Relaxed structures from a DFT study of HCl adsorbed on bare GaSb(110)

They can include metastable forms and reference structures, such as a clean host or a free molecule. Learned potentials proposed many of the starting structures, and made any amorphous part.

A slab (ClGa30HSb30), relaxed in r2SCAN+rVV10 with the first 24 atoms held:
62
Lattice="12.9496 0 0 0 12.209 0 0 0 26" pbc="T T F"
Sb 2.157 4.775 5.002
Sb 6.475 4.777 5
Sb 10.793 4.775 5.002
Sb 2.159 10.876 5
Sb 6.475 10.875 5.001
Sb 10.791 10.876 5
Ga 0 3.484 5.759
Ga 4.317 3.487 5.758
Ga 8.633 3.487 5.758
Ga 0 9.585 5.756
Ga 4.316 9.586 5.758
Ga 8.633 9.586 5.758
Sb 0 1.48 7.437
Sb 4.318 1.482 7.436
Sb 8.632 1.482 7.436
Ga 2.156 6.043 7.356
Ga 6.475 6.041 7.355
Ga 10.794 6.043 7.356
Sb 0 7.59 7.443
Sb 4.316 7.584 7.438
Sb 8.634 7.584 7.438
Ga 2.16 12.147 7.351
Ga 6.475 12.145 7.352
Ga 10.789 12.147 7.351
Ga 4.313 3.045 9.577
Ga 8.631 3.037 9.587
Ga 12.947 3.035 9.59
Sb 2.152 4.581 9.593
Sb 6.475 4.584 9.59
Sb 10.787 4.583 9.592
Ga 0.006 9.136 9.598
Ga 4.311 9.131 9.591
Ga 8.644 9.144 9.583
Sb 2.16 10.684 9.588
Sb 6.476 10.669 9.572
Sb 10.799 10.685 9.589
Sb 0.004 1.485 11.744
Sb 4.312 1.495 11.709
Sb 8.631 1.488 11.742
Sb 0.009 7.57 11.744
Sb 4.31 7.563 11.736
Sb 8.625 7.603 11.741
Ga 6.484 6.036 11.835
Ga 10.786 6.051 11.827
Ga 2.164 12.151 11.819
Ga 6.46 12.166 11.767
Ga 10.791 12.157 11.816
Ga 2.16 6.003 11.86
Ga 0.023 3.479 13.438
Ga 8.646 3.494 13.425
Ga 4.258 9.569 13.401
Ga 8.658 9.603 13.427
Ga 12.933 9.578 13.411
Ga 4.366 3.35 13.562
Sb 6.436 10.858 14.102
Sb 2.194 4.73 14.208
Sb 6.496 4.784 14.174
Sb 10.809 4.776 14.174
Sb 2.13 10.879 14.176
Sb 10.797 10.902 14.184
H 5.401 0.634 15.151
Cl 4.625 1.603 15.666

A slab (ClGa30HSb30), relaxed in r2SCAN+rVV10 with the first 24 atoms held:
62
Lattice="12.9496 0 0 0 12.209 0 0 0 26" pbc="T T F"
Sb 2.157 4.775 5.002
Sb 6.475 4.777 5
Sb 10.793 4.775 5.002
Sb 2.159 10.876 5
Sb 6.475 10.875 5.001
Sb 10.791 10.876 5
Ga 0 3.484 5.759
Ga 4.317 3.487 5.758
Ga 8.633 3.487 5.758
Ga 0 9.585 5.756
Ga 4.316 9.586 5.758
Ga 8.633 9.586 5.758
Sb 0 1.48 7.437
Sb 4.318 1.482 7.436
Sb 8.632 1.482 7.436
Ga 2.156 6.043 7.356
Ga 6.475 6.041 7.355
Ga 10.794 6.043 7.356
Sb 0 7.59 7.443
Sb 4.316 7.584 7.438
Sb 8.634 7.584 7.438
Ga 2.16 12.147 7.351
Ga 6.475 12.145 7.352
Ga 10.789 12.147 7.351
Ga 4.306 3.038 9.583
Ga 8.639 3.025 9.592
Ga 12.943 3.025 9.594
Sb 2.148 4.577 9.59
Sb 6.474 4.563 9.572
Sb 10.791 4.576 9.589
Ga 0.002 9.146 9.594
Ga 4.318 9.142 9.587
Ga 8.637 9.15 9.576
Sb 2.164 10.69 9.591
Sb 6.474 10.689 9.589
Sb 10.795 10.689 9.592
Sb 4.324 1.498 11.741
Sb 8.638 1.458 11.736
Sb 12.94 1.464 11.743
Sb 4.318 7.591 11.742
Sb 8.636 7.598 11.707
Sb 12.945 7.589 11.743
Ga 10.785 6.046 11.819
Ga 2.158 6.052 11.815
Ga 6.488 6.06 11.767
Ga 6.465 12.139 11.835
Ga 2.163 12.156 11.827
Ga 10.788 12.107 11.861
Ga 0.015 3.473 13.41
Ga 4.291 3.498 13.428
Ga 8.691 3.464 13.401
Ga 4.302 9.596 13.425
Ga 12.925 9.583 13.438
Ga 8.583 9.453 13.558
Sb 6.513 4.752 14.102
Sb 2.15 4.796 14.184
Sb 10.819 4.774 14.177
Sb 10.754 10.832 14.207
Sb 2.14 10.879 14.174
Sb 6.454 10.886 14.173
H 7.547 6.727 15.15
Cl 8.32 7.7 15.665
